Relaxed structures from a DFT study of these cases:
- solid Sn(OCH2tBu)2; molecules joined by long bonds, 2 formula units per primitive cell
- gaseous Sn(OCH2tBu)2; 2 formula units per primitive cell

They can include metastable forms, forms that only their symmetry keeps from distorting, and reference structures, such as a clean host or a free molecule. Many lattices were held, and may come from another functional.

The crystal (20 C, 44 H, 4 O and 2 Sn atoms), relaxed in rev-vdW-DF2 with the lattice free:
70
Lattice="6.1723 0.0938 -0.0523 0.8155 9.3922 0.0892 1.6218 2.8803 10.6409" pbc="T T T"
H 4.34 0.473 0.137
C 0.232 1.104 0.098
C 4.887 1.426 0.052
H 0.737 3.103 0.819
H 4.595 2.052 0.913
H 2.461 5.031 1.141
H 2.121 6.789 1.152
C 0.668 0.441 1.407
C 4.231 6.288 1.45
H 4.082 8.453 1.545
C 2.734 5.994 1.608
H 1.115 8.799 1.558
H 2.581 9.811 1.572
H 4.804 4.191 1.73
H 6.133 5.355 1.997
C 5.051 5.187 2.135
C 4.56 7.632 2.097
H 5.647 7.81 2.111
H 6.454 1.09 2.226
H 2.463 5.941 2.677
H 4.197 7.659 3.137
H 2.849 3.318 3.165
H 4.849 5.172 3.218
H 4.322 10.223 3.334
H 5.234 2.552 3.712
C 2.645 3.302 4.248
H 1.249 7.41 4.152
H 1.563 3.134 4.383
H 2.867 10.071 4.352
C 3.954 10.249 4.372
H 2.891 4.298 4.654
C 4.961 2.497 4.779
C 3.464 2.2 4.933
H 5.932 8.075 4.891
H 7.396 9.09 4.917
H 4.428 9.427 4.926
C 7.03 8.055 4.972
H 5.573 1.701 5.237
H 5.231 3.459 5.249
H 3.1 6.442 5.468
H 6.958 5.392 5.552
H 3.354 8.019 6.248
C 2.807 7.066 6.331
C 7.462 7.387 6.28
C 3.059 2.194 6.419
C 6.743 6.036 6.42
H 1.963 2.041 6.477
H 5.648 6.171 6.477
H 3.276 3.201 6.837
H 7.066 5.495 7.327
H 3.138 6.55 7.25
O 4.533 10.588 7.3
C 7.035 8.247 7.49
H 5.933 8.36 7.456
O 7.643 9.543 7.558
Sn 6.591 11.301 8.263
H 7.278 7.676 8.412
H 2.029 3.691 8.607
Sn 3.534 9.459 8.851
C 2.276 3.122 9.53
H 3.378 3.01 9.561
O 2.483 11.218 9.556
H 2.246 5.873 9.685
H 6.175 4.82 9.773
O 5.593 10.171 9.813
H 6.032 8.165 10.187
H 3.666 5.201 10.533
H 7.348 9.323 10.542
C 2.572 5.336 10.593
C 6.252 9.172 10.603

A free molecule (10 C, 22 H, 2 O and 1 Sn atoms), relaxed in rev-vdW-DF2:
35
pbc="F F F"
H 3.457 -0.508 0.956
H 4.017 -1.518 2.314
H 3.026 -0.072 2.634
H 1.304 -1.478 3.917
H 2.333 -2.913 3.646
H 0.617 -2.94 3.162
H 1.229 -3.554 0.769
H 2.949 -3.58 1.229
H 2.412 -2.568 -0.134
H -2.791 2.86 -0.363
H -3.4 1.181 -0.408
H -3.946 2.363 -1.626
H -2.661 -0.394 -2.278
H -1.514 0.173 -3.522
H -3.184 0.791 -3.502
H -2.308 3.217 -3.399
H -0.649 2.566 -3.466
H -1.12 3.66 -2.14
H 1.03 -0.577 0.256
H -0.151 -1.554 1.177
H -1.059 0.24 -0.531
H 0.09 0.826 -1.77
O 0.445 0.188 2.119
O -0.248 2.148 -0.215
Sn 0.181 2.143 1.746
C 3.173 -0.915 1.942
C 1.517 -2.305 3.224
C 2.134 -2.932 0.869
C -3.079 2.034 -1.031
C -2.341 0.485 -2.863
C -1.472 2.842 -2.786
C 0.75 -0.915 1.273
C -0.731 1.137 -1.092
C 1.902 -1.767 1.84
C -1.913 1.638 -1.945

A free molecule (10 C, 22 H, 2 O and 1 Sn atoms), relaxed in rev-vdW-DF2:
35
pbc="F F F"
H 0.794 -3.229 -0.034
H -0.169 -1.744 0.159
H -0.24 -3.024 1.404
H 2.859 -3.615 1.401
H 1.845 -3.478 2.858
H 3.29 -2.451 2.683
H 1.878 -0.354 3.033
H 0.435 -1.376 3.241
H 0.423 -0.077 2.029
H -1.11 2.098 0.641
H -1.428 0.377 0.278
H -2.783 1.519 0.48
H -2.644 0.935 -3.25
H -3.697 0.854 -1.815
H -2.351 -0.3 -1.996
H -3.202 3.328 -1.268
H -2.202 3.394 -2.743
H -1.503 3.875 -1.177
H 3.352 -0.657 0.994
H 2.901 -1.826 -0.279
H -0.013 0.459 -1.841
H -0.322 1.732 -3.065
O 1.781 -0.1 -0.295
O 0.638 2.397 -1.374
Sn 2.119 1.883 -0.135
C 0.424 -2.496 0.701
C 2.447 -2.904 2.135
C 1.052 -0.851 2.495
C -1.762 1.408 0.08
C -2.657 0.745 -2.164
C -2.187 3.165 -1.665
C 2.49 -1.09 0.44
C -0.31 1.516 -1.978
C 1.589 -1.834 1.447
C -1.734 1.72 -1.421
